Relaxed structures: V4Mo3

In V4Mo3, every V atom was replaced by Ti or Zr. Each began in the structure of V4Mo3, and the atoms and the lattice relaxed within its symmetry.

V4Mo3 (I4/mmm), relaxed in N12 (VASP):
{"group": "I4/mmm", "cell": {"a": 3.037, "c": 21.213}, "sites": [["Mo", "2a", 0, 0, 0], ["Mo", "4e", 0, 0, 0.2873], ["V", "4e", 0, 0, 0.1411], ["V", "4e", 0, 0, 0.429]]}

Ti4Mo3 (I4/mmm), relaxed in PBEsol (VASP):
{"group": "I4/mmm", "cell": {"a": 3.142, "c": 22.343}, "sites": [["Mo", "2a", 0, 0, 0], ["Mo", "4e", 0, 0, 0.2837], ["Ti", "4e", 0, 0, 0.1462], ["Ti", "4e", 0, 0, 0.4344]]}

Ti4Mo3 (I4/mmm), relaxed in N12 (VASP):
{"group": "I4/mmm", "cell": {"a": 3.147, "c": 22.459}, "sites": [["Mo", "2a", 0, 0, 0], ["Mo", "4e", 0, 0, 0.2833], ["Ti", "4e", 0, 0, 0.1462], ["Ti", "4e", 0, 0, 0.4344]]}

Zr4Mo3 (I4/mmm), relaxed in PBEsol (VASP):
{"group": "I4/mmm", "cell": {"a": 3.253, "c": 24.78}, "sites": [["Mo", "2a", 0, 0, 0], ["Mo", "4e", 0, 0, 0.2785], ["Zr", "4e", 0, 0, 0.1496], ["Zr", "4e", 0, 0, 0.4348]]}

Zr4Mo3 (I4/mmm), relaxed in N12 (VASP):
{"group": "I4/mmm", "cell": {"a": 3.279, "c": 24.813}, "sites": [["Mo", "2a", 0, 0, 0], ["Mo", "4e", 0, 0, 0.2784], ["Zr", "4e", 0, 0, 0.1497], ["Zr", "4e", 0, 0, 0.4352]]}

Ti4Mo3 (I4/mmm), held on the lattice of V4Mo3, relaxed in r2SCAN (VASP):
{"group": "I4/mmm", "cell": {"a": 3.057, "c": 21.317}, "sites": [["Mo", "2a", 0, 0, 0], ["Mo", "4e", 0, 0, 0.2849], ["Ti", "4e", 0, 0, 0.1444], ["Ti", "4e", 0, 0, 0.4333]]}

Ti4Mo3 (I4/mmm), held on the lattice of V4Mo3, relaxed in PBEsol (VASP):
{"group": "I4/mmm", "cell": {"a": 3.032, "c": 21.159}, "sites": [["Mo", "2a", 0, 0, 0], ["Mo", "4e", 0, 0, 0.2852], ["Ti", "4e", 0, 0, 0.144], ["Ti", "4e", 0, 0, 0.4327]]}

Ti4Mo3 (I4/mmm), held on the lattice of V4Mo3, relaxed in N12 (VASP):
{"group": "I4/mmm", "cell": {"a": 3.038, "c": 21.211}, "sites": [["Mo", "2a", 0, 0, 0], ["Mo", "4e", 0, 0, 0.2848], ["Ti", "4e", 0, 0, 0.1436], ["Ti", "4e", 0, 0, 0.4326]]}
